Relaxed structures from a DFT study of the reaction SiH2Cl2(g) → SiHCl2* + H* (dissociative adsorption) at the two atoms of one dimer (bare Si and bare Si) on clean Si0.75Ge0.25(001)-2×1

They can include metastable forms and reference structures, such as a clean host or a free molecule. Learned potentials proposed many of the starting structures, and made any amorphous part.

A slab (Cl2Ge27H34Si86), relaxed in r2SCAN+rVV10 with the first 64 atoms held:
149
Lattice="15.5313 0 0 0 15.5313 0 0 0 27.5" pbc="T T F"
H 1.941 0.808 6.032
H 5.824 0.808 6.032
H 9.707 0.808 6.032
H 13.59 0.77 6
H 1.941 3.074 6.032
H 5.824 3.074 6.032
H 9.707 3.074 6.032
H 13.59 3.112 6
H 1.941 4.691 6.032
H 5.824 4.691 6.032
H 9.707 4.653 6
H 13.59 4.653 6
H 1.941 6.957 6.032
H 5.824 6.957 6.032
H 9.707 6.995 6
H 13.59 6.995 6
H 1.941 8.536 6
H 5.824 8.574 6.032
H 9.707 8.574 6.032
H 13.59 8.574 6.032
H 5.824 10.84 6.032
H 9.707 10.84 6.032
H 13.59 10.84 6.032
H 1.941 10.878 6
H 1.941 12.457 6.032
H 5.824 12.457 6.032
H 9.707 12.457 6.032
H 13.59 12.457 6.032
H 1.941 14.723 6.032
H 5.824 14.723 6.032
H 9.707 14.723 6.032
H 13.59 14.723 6.032
Si 1.941 1.941 7
Si 5.824 1.941 7
Si 9.707 1.941 7
Ge 13.59 1.941 7
Si 1.941 5.824 7
Si 5.824 5.824 7
Ge 9.707 5.824 7
Ge 13.59 5.824 7
Ge 1.941 9.707 7
Si 5.824 9.707 7
Si 9.707 9.707 7
Si 13.59 9.707 7
Si 1.941 13.59 7
Si 5.824 13.59 7
Si 9.707 13.59 7
Si 13.59 13.59 7
Si 0 1.941 8.373
Ge 3.883 1.941 8.373
Si 7.766 1.941 8.373
Si 11.649 1.941 8.373
Ge 0 5.824 8.373
Si 3.883 5.824 8.373
Si 7.766 5.824 8.373
Si 11.649 5.824 8.373
Si 0 9.707 8.373
Si 3.883 9.707 8.373
Si 7.766 9.707 8.373
Si 11.649 9.707 8.373
Ge 0 13.59 8.373
Ge 3.883 13.59 8.373
Si 7.766 13.59 8.373
Si 11.649 13.59 8.373
Si 7.753 0.002 9.734
Si 15.515 0.026 9.747
Si 3.879 3.907 9.743
Si 7.678 3.887 9.708
Si 11.676 3.882 9.711
Si 15.476 3.855 9.746
Si 0.026 7.793 9.736
Si 3.934 7.77 9.723
Si 3.878 11.626 9.736
Si 7.73 11.646 9.71
Si 11.651 11.649 9.708
Si 15.501 11.623 9.735
Ge 11.706 0 9.766
Ge 7.751 7.761 9.771
Ge 11.7 7.765 9.754
Ge 3.947 15.527 9.812
Si 1.93 0.009 11.038
Si 9.701 0.001 11.039
Si 1.905 3.876 11.012
Ge 9.665 3.884 11.003
Si 1.985 7.775 11.008
Si 1.917 11.647 11.012
Si 9.686 11.645 10.977
Si 9.743 7.761 11.08
Si 13.647 0.007 11.216
Si 13.559 3.848 11.169
Si 5.783 3.89 11.16
Si 5.812 7.77 11.191
Ge 13.67 7.791 11.231
Ge 13.567 11.648 11.194
Ge 5.805 11.669 11.194
Si 5.897 15.511 11.227
Si 1.93 1.943 12.346
Si 1.927 5.824 12.322
Si 1.944 9.71 12.344
Si 9.727 9.733 12.338
Si 1.94 13.596 12.333
Si 9.685 13.571 12.31
Si 9.689 1.93 12.37
Si 9.717 5.822 12.393
Si 13.55 1.939 12.593
Ge 5.787 1.955 12.614
Ge 5.788 5.825 12.62
Ge 13.607 5.774 12.646
Si 5.844 13.607 12.647
Si 13.644 13.611 12.604
Ge 5.837 9.684 12.667
Si 13.607 9.728 12.671
Si 3.773 13.722 13.837
Si 3.727 1.842 13.891
Si 11.532 1.86 13.86
Ge 0.056 2.035 13.906
Si 0.147 5.705 13.893
Si 3.719 5.922 13.882
Si 11.548 5.913 13.911
Si 3.745 9.564 13.894
Si 11.555 9.598 13.879
Si 0.123 9.837 13.89
Si 7.936 9.835 13.895
Si 0.122 13.465 13.876
Si 7.897 13.473 13.872
Ge 11.572 13.693 13.861
Ge 7.849 2.064 13.974
Ge 7.867 5.741 13.978
Si 2.858 3.882 14.615
Si 0.978 7.775 14.596
Si 8.811 7.809 14.646
Si 10.665 11.627 14.621
Si 0.986 15.497 14.634
Si 8.776 15.517 14.608
Si 10.688 3.887 14.668
Ge 2.914 11.653 14.691
Si 10.998 0.032 15.318
Si 3.184 7.748 15.312
Si 11.042 7.772 15.325
Si 8.44 11.662 15.336
Si 0.653 3.904 15.372
Si 0.593 11.655 15.38
Ge 3.28 15.52 15.454
Ge 8.419 3.893 15.614
Cl 6.273 8.961 17.141
Cl 4.963 12.071 17.103
Si 5.933 10.652 18.236
H 7.219 11.223 18.663
H 5.039 10.301 19.351

A slab (Cl2Ge27H34Si86), relaxed in r2SCAN+rVV10 with the first 64 atoms held:
149
Lattice="15.5313 0 0 0 15.5313 0 0 0 27.5" pbc="T T F"
H 1.941 0.808 6.032
H 5.824 0.808 6.032
H 9.707 0.808 6.032
H 13.59 0.77 6
H 1.941 3.074 6.032
H 5.824 3.074 6.032
H 9.707 3.074 6.032
H 13.59 3.112 6
H 1.941 4.691 6.032
H 5.824 4.691 6.032
H 9.707 4.653 6
H 13.59 4.653 6
H 1.941 6.957 6.032
H 5.824 6.957 6.032
H 9.707 6.995 6
H 13.59 6.995 6
H 1.941 8.536 6
H 5.824 8.574 6.032
H 9.707 8.574 6.032
H 13.59 8.574 6.032
H 5.824 10.84 6.032
H 9.707 10.84 6.032
H 13.59 10.84 6.032
H 1.941 10.878 6
H 1.941 12.457 6.032
H 5.824 12.457 6.032
H 9.707 12.457 6.032
H 13.59 12.457 6.032
H 1.941 14.723 6.032
H 5.824 14.723 6.032
H 9.707 14.723 6.032
H 13.59 14.723 6.032
Si 1.941 1.941 7
Si 5.824 1.941 7
Si 9.707 1.941 7
Ge 13.59 1.941 7
Si 1.941 5.824 7
Si 5.824 5.824 7
Ge 9.707 5.824 7
Ge 13.59 5.824 7
Ge 1.941 9.707 7
Si 5.824 9.707 7
Si 9.707 9.707 7
Si 13.59 9.707 7
Si 1.941 13.59 7
Si 5.824 13.59 7
Si 9.707 13.59 7
Si 13.59 13.59 7
Si 0 1.941 8.373
Ge 3.883 1.941 8.373
Si 7.766 1.941 8.373
Si 11.649 1.941 8.373
Ge 0 5.824 8.373
Si 3.883 5.824 8.373
Si 7.766 5.824 8.373
Si 11.649 5.824 8.373
Si 0 9.707 8.373
Si 3.883 9.707 8.373
Si 7.766 9.707 8.373
Si 11.649 9.707 8.373
Ge 0 13.59 8.373
Ge 3.883 13.59 8.373
Si 7.766 13.59 8.373
Si 11.649 13.59 8.373
Si 7.753 0.002 9.732
Si 15.518 0.026 9.747
Si 3.88 3.907 9.744
Si 7.679 3.887 9.709
Si 11.675 3.882 9.712
Si 15.476 3.855 9.746
Si 0.027 7.793 9.736
Si 3.935 7.769 9.722
Si 3.879 11.627 9.737
Si 7.73 11.646 9.712
Si 11.649 11.648 9.71
Si 15.501 11.624 9.736
Ge 11.706 0 9.765
Ge 7.751 7.761 9.77
Ge 11.7 7.764 9.753
Ge 3.949 15.528 9.811
Si 1.933 0.009 11.039
Si 9.701 -0.001 11.035
Si 1.905 3.877 11.012
Ge 9.666 3.88 11.004
Si 1.986 7.774 11.008
Si 1.918 11.649 11.013
Si 9.686 11.641 10.983
Si 9.743 7.756 11.077
Si 13.648 0.009 11.215
Si 13.558 3.848 11.169
Si 5.784 3.892 11.16
Si 5.811 7.769 11.189
Ge 13.67 7.79 11.229
Ge 13.565 11.648 11.194
Ge 5.804 11.67 11.195
Si 5.899 15.512 11.227
Si 1.931 1.944 12.345
Si 1.925 5.824 12.323
Si 1.939 9.712 12.342
Si 9.728 9.724 12.339
Si 1.943 13.596 12.339
Si 9.687 13.572 12.31
Si 9.691 1.924 12.369
Si 9.718 5.819 12.39
Si 13.55 1.94 12.593
Ge 5.79 1.956 12.612
Ge 5.79 5.828 12.62
Ge 13.602 5.774 12.645
Si 5.845 13.609 12.649
Si 13.639 13.614 12.603
Ge 5.833 9.682 12.665
Si 13.596 9.727 12.668
Si 3.73 1.846 13.887
Si 11.531 1.859 13.858
Ge 0.057 2.038 13.907
Si 0.143 5.703 13.894
Si 3.722 5.925 13.88
Si 11.543 5.923 13.913
Si 3.742 9.564 13.896
Si 11.549 9.587 13.884
Si 0.114 9.831 13.882
Si 7.936 9.828 13.885
Si 0.118 13.473 13.872
Si 7.9 13.477 13.87
Si 3.78 13.727 13.853
Ge 11.569 13.696 13.863
Ge 7.851 2.065 13.972
Ge 7.876 5.747 13.966
Si 2.865 3.885 14.612
Si 0.969 7.772 14.597
Si 10.663 11.622 14.61
Si 0.986 15.502 14.638
Si 8.776 15.52 14.611
Si 10.686 3.893 14.652
Si 8.788 7.813 14.717
Ge 2.903 11.656 14.675
Si 10.998 0.035 15.32
Si 3.175 7.746 15.307
Si 8.444 11.658 15.321
Si 0.663 3.905 15.373
Si 11.065 7.771 15.361
Si 0.598 11.655 15.352
Ge 3.281 0.001 15.459
Ge 8.427 3.898 15.6
H 8.009 7.977 16.546
Cl 5.792 9.596 17.367
Cl 5.975 6.251 17.563
Si 6.999 7.996 17.674
H 7.684 8.11 18.97

A slab (Cl2Ge27H34Si86), relaxed in r2SCAN+rVV10 with the first 64 atoms held:
149
Lattice="15.5313 0 0 0 15.5313 0 0 0 27.5" pbc="T T F"
H 1.941 0.808 6.032
H 5.824 0.808 6.032
H 9.707 0.808 6.032
H 13.59 0.77 6
H 1.941 3.074 6.032
H 5.824 3.074 6.032
H 9.707 3.074 6.032
H 13.59 3.112 6
H 1.941 4.691 6.032
H 5.824 4.691 6.032
H 9.707 4.653 6
H 13.59 4.653 6
H 1.941 6.957 6.032
H 5.824 6.957 6.032
H 9.707 6.995 6
H 13.59 6.995 6
H 1.941 8.536 6
H 5.824 8.574 6.032
H 9.707 8.574 6.032
H 13.59 8.574 6.032
H 5.824 10.84 6.032
H 9.707 10.84 6.032
H 13.59 10.84 6.032
H 1.941 10.878 6
H 1.941 12.457 6.032
H 5.824 12.457 6.032
H 9.707 12.457 6.032
H 13.59 12.457 6.032
H 1.941 14.723 6.032
H 5.824 14.723 6.032
H 9.707 14.723 6.032
H 13.59 14.723 6.032
Si 1.941 1.941 7
Si 5.824 1.941 7
Si 9.707 1.941 7
Ge 13.59 1.941 7
Si 1.941 5.824 7
Si 5.824 5.824 7
Ge 9.707 5.824 7
Ge 13.59 5.824 7
Ge 1.941 9.707 7
Si 5.824 9.707 7
Si 9.707 9.707 7
Si 13.59 9.707 7
Si 1.941 13.59 7
Si 5.824 13.59 7
Si 9.707 13.59 7
Si 13.59 13.59 7
Si 0 1.941 8.373
Ge 3.883 1.941 8.373
Si 7.766 1.941 8.373
Si 11.649 1.941 8.373
Ge 0 5.824 8.373
Si 3.883 5.824 8.373
Si 7.766 5.824 8.373
Si 11.649 5.824 8.373
Si 0 9.707 8.373
Si 3.883 9.707 8.373
Si 7.766 9.707 8.373
Si 11.649 9.707 8.373
Ge 0 13.59 8.373
Ge 3.883 13.59 8.373
Si 7.766 13.59 8.373
Si 11.649 13.59 8.373
Si 7.756 0.002 9.737
Si 3.888 3.906 9.744
Si 7.686 3.887 9.712
Si 11.682 3.878 9.704
Si 15.484 3.854 9.744
Si 0.023 7.793 9.737
Si 3.933 7.77 9.722
Si 3.887 11.625 9.741
Si 7.734 11.647 9.714
Si 15.509 11.625 9.733
Si 11.652 11.65 9.706
Ge 11.703 0.001 9.766
Si 15.514 0.027 9.75
Ge 7.733 7.761 9.765
Ge 11.678 7.765 9.756
Ge 3.949 15.528 9.81
Si 1.933 0.011 11.037
Si 9.704 -0.001 11.046
Si 1.912 3.876 11.009
Ge 9.684 3.872 11.002
Si 1.984 7.775 11.007
Si 1.923 11.649 11.014
Si 9.694 11.647 10.984
Si 9.713 7.76 11.08
Si 13.641 0.011 11.22
Si 13.563 3.843 11.161
Si 5.79 3.897 11.166
Si 5.801 7.766 11.198
Ge 13.653 7.793 11.22
Ge 5.812 11.661 11.207
Ge 13.572 11.658 11.183
Si 5.897 15.511 11.227
Si 1.93 1.945 12.344
Si 1.928 5.823 12.317
Si 1.937 9.713 12.345
Si 9.665 9.729 12.337
Si 1.942 13.599 12.334
Si 9.689 13.571 12.32
Si 9.69 1.925 12.381
Si 9.666 5.815 12.377
Si 13.543 1.945 12.598
Ge 5.785 1.955 12.611
Ge 5.802 5.824 12.636
Ge 13.623 5.775 12.628
Si 5.843 13.61 12.648
Si 13.635 13.613 12.606
Ge 5.848 9.675 12.683
Si 13.618 9.734 12.651
Si 11.556 9.714 13.837
Si 3.725 1.85 13.889
Si 11.53 1.849 13.882
Ge 0.053 2.047 13.903
Si 0.155 5.712 13.891
Si 11.552 5.794 13.885
Si 3.721 5.929 13.875
Si 3.745 9.558 13.893
Si 7.944 9.73 13.931
Si 0.119 9.833 13.895
Si 0.116 13.481 13.867
Si 7.895 13.476 13.873
Si 3.777 13.733 13.85
Ge 11.572 13.703 13.885
Ge 7.841 2.054 13.979
Ge 7.891 5.808 13.978
Si 2.859 3.891 14.608
Si 0.976 7.777 14.622
Si 10.515 7.765 14.602
Si 10.578 11.676 14.631
Si 0.976 15.511 14.635
Si 8.778 15.513 14.612
Si 10.585 3.832 14.675
Ge 2.91 11.656 14.663
Si 10.999 0.032 15.339
Si 3.195 7.747 15.324
Si 8.341 7.818 15.291
Si 8.371 11.636 15.307
Si 0.608 11.669 15.344
Si 0.653 3.911 15.37
Ge 3.268 0.005 15.459
Ge 8.345 3.914 15.595
Cl 13.861 6.409 17.079
Cl 13.53 9.731 17.131
H 11.372 7.833 17.158
Si 12.72 7.964 17.756
H 12.701 7.939 19.228
